Relaxed structures: In0.6875Ga0.3125As0.5625P0.4375/In0.6875Al0.3125As on InP(001)

Each layer is strained to the substrate's lattice, and an alloy is one quasirandom cell.

A superlattice of the two layers (Al6As39Ga6In36P9), relaxed in r2SCAN:
96
Lattice="8.3226 0 0 0 8.3226 0 0 0 35.5698" pbc="T T T"
In 4.174 8.297 0.727
In 0.016 4.2 0.779
In 4.141 4.184 0.803
In 8.297 8.285 0.786
P 2.075 4.189 2.267
As 6.205 8.195 2.343
As 2.102 8.297 2.265
As 6.242 4.28 2.365
In 2.105 2.12 3.713
In 6.223 2.062 3.755
In 2.138 6.207 3.813
Ga 6.176 6.253 3.844
As 0.017 1.994 5.238
As 8.225 6.323 5.211
As 4.151 2.095 5.307
P 4.258 6.223 5.281
Ga 0.022 0.001 6.625
Ga 4.198 4.194 6.619
Ga 4.149 8.282 6.569
In 8.29 4.156 6.671
P 2.104 8.305 7.839
P 2.206 4.177 7.909
As 6.223 0.091 7.953
P 6.119 4.071 8.019
In 2.145 2.068 9.332
In 2.146 6.256 9.34
Ga 6.159 2.123 9.376
In 6.182 6.21 9.388
P 4.256 2.087 10.787
As 8.219 2.12 10.75
As 0.017 6.209 10.822
P 4.148 6.242 10.863
In 4.205 0.015 12.256
In 8.272 0.009 12.295
In 4.155 4.154 12.295
In 0.009 4.159 12.413
As 2.093 0.024 13.75
P 2.125 4.154 13.817
As 6.195 4.266 13.933
As 6.221 8.225 13.892
In 2.119 2.102 15.291
In 6.213 2.065 15.343
In 2.149 6.239 15.28
Ga 6.173 6.268 15.369
As 8.246 6.256 16.691
As 0.021 2.073 16.805
P 4.242 6.345 16.783
As 4.147 1.981 16.907
In 4.178 4.233 18.236
Al 4.173 8.253 18.24
In 8.314 4.195 18.274
In 0.004 8.293 18.321
As 2.219 8.282 19.733
As 6.117 8.316 19.733
As 2.096 4.189 19.784
As 6.234 4.16 19.801
In 2.136 2.072 21.296
In 6.192 2.068 21.331
In 6.206 6.248 21.313
In 2.127 6.242 21.36
As 0.01 2.07 22.817
As 8.306 6.252 22.822
As 4.19 6.137 22.944
As 4.155 2.18 22.96
Al 4.181 4.173 24.392
In 8.298 4.168 24.383
In 4.183 8.309 24.379
In 8.296 8.316 24.379
As 2.188 4.262 25.813
As 6.129 4.157 25.904
As 2.08 8.222 25.882
As 6.238 0.003 25.974
In 2.121 2.09 27.276
Al 6.203 2.085 27.277
Al 2.116 6.235 27.273
Al 6.207 6.236 27.274
As 0.001 6.219 28.543
As 8.222 2.099 28.631
As 4.161 6.336 28.678
As 4.266 1.984 28.766
In 8.302 8.3 30.135
In 4.174 4.178 30.181
In 8.306 4.181 30.166
Al 4.18 8.305 30.177
As 2.168 0.014 31.588
As 6.151 8.305 31.634
As 2.071 4.141 31.701
As 6.248 4.171 31.729
In 2.083 2.048 33.249
In 6.237 2.058 33.23
In 2.091 6.268 33.182
In 6.231 6.258 33.243
As 0.017 6.255 34.747
As 4.172 2.096 34.809
As 8.308 2.067 34.818
As 4.142 6.221 34.763
